Relaxed surfaces of Sc3TiN4 (Cmmm)

Miller indices refer to the conventional cell with roughly a = 6.3 Å, b = 8.9 Å, c = 3.1 Å. A slab's termination, or an adsorbate's site, needn't be the most stable one. Unless it was free, the lattice is the bulk crystal's, which may come from another functional.

A (201) slab with O added as an adsorbate (16 N, 1 O, 12 Sc and 4 Ti atoms), relaxed in RPBE with the first 16 atoms held:
33
Lattice="6.3121 0 0 0.0136 6.3121 0 0 0 21.691" pbc="T T F"
N 6.262 3.201 6.24
N 3.214 6.255 6.24
N 6.276 6.263 6.248
Sc 1.586 1.582 6.304
Sc 4.734 1.571 6.276
N 3.2 3.193 6.295
Sc 1.582 4.731 6.276
Ti 4.729 4.719 6.45
N 4.719 4.709 8.422
Sc 0.016 0.016 8.49
Sc 3.148 0.01 8.489
N 1.612 1.609 8.484
N 4.699 1.613 8.458
Sc 0.017 3.147 8.489
Ti 3.139 3.132 8.489
N 1.623 4.696 8.458
N 0.055 0.055 10.65
N 3.141 3.134 10.669
N 3.114 0.031 10.757
Ti 1.532 1.529 10.813
Sc 4.746 1.567 10.767
N 0.037 3.114 10.757
Sc 1.577 4.743 10.767
Sc 4.765 4.755 10.759
N 1.576 1.573 12.788
Sc 3.172 3.165 12.918
N 4.753 4.743 12.926
N 4.717 1.581 12.952
Sc 6.314 3.148 12.993
N 1.591 4.714 12.952
Sc 3.162 6.307 12.993
Ti 6.303 6.289 13.308
O 0.077 0.077 14.958

A (201) slab with O added as an adsorbate (16 N, 1 O, 12 Sc and 4 Ti atoms), relaxed in RPBE with the first 16 atoms held:
33
Lattice="6.3121 0 0 0.0136 6.3121 0 0 0 21.691" pbc="T T F"
N 6.262 3.201 6.24
N 3.214 6.255 6.24
N 6.276 6.263 6.248
Sc 1.586 1.582 6.304
Sc 4.734 1.571 6.276
N 3.2 3.193 6.295
Sc 1.582 4.731 6.276
Ti 4.729 4.719 6.45
N 4.719 4.709 8.422
Sc 0.016 0.016 8.49
Sc 3.148 0.01 8.489
N 1.612 1.609 8.484
N 4.699 1.613 8.458
Sc 0.017 3.147 8.489
Ti 3.139 3.132 8.489
N 1.623 4.696 8.458
N 3.127 3.106 10.646
N 3.114 0.059 10.694
Sc 4.721 1.593 10.737
N 0.034 3.167 10.724
Ti 1.67 1.583 10.783
Sc 1.627 4.725 10.797
Sc 4.693 4.726 10.786
N 0.028 6.305 10.751
Ti 6.276 0.019 12.743
N 1.46 1.525 12.678
N 4.946 1.486 12.836
Sc 0.028 3.197 12.936
N 1.546 4.794 13.012
N 4.826 4.807 12.974
Sc 3.152 0.136 13.322
Sc 3.168 3.044 13.327
O 3.089 1.667 14.65

A (201) slab (16 N, 12 Sc and 4 Ti atoms), relaxed in RPBE with the first 16 atoms held:
32
Lattice="6.3121 0 0 0.0136 6.3121 0 0 0 21.691" pbc="T T F"
N 6.262 3.201 6.24
N 3.214 6.255 6.24
N 6.276 6.263 6.248
Sc 1.586 1.582 6.304
Sc 4.734 1.571 6.276
N 3.2 3.193 6.295
Sc 1.582 4.731 6.276
Ti 4.729 4.719 6.45
N 4.719 4.709 8.422
Sc 0.016 0.016 8.49
Sc 3.148 0.01 8.489
N 1.612 1.609 8.484
N 4.699 1.613 8.458
Sc 0.017 3.147 8.489
Ti 3.139 3.132 8.489
N 1.623 4.696 8.458
N 3.125 0.041 10.732
Ti 1.608 1.605 10.702
Sc 4.731 1.589 10.702
N 0.047 3.124 10.732
N 3.134 3.127 10.706
Sc 1.599 4.727 10.702
Sc 4.732 4.721 10.7
N 0.028 0.028 10.767
Ti 0.016 0.016 12.74
Sc 3.164 0.003 12.914
N 1.547 1.544 12.892
N 4.795 1.534 12.95
Sc 0.009 3.164 12.914
Sc 3.158 3.151 12.886
N 1.545 4.791 12.95
N 4.796 4.786 12.94
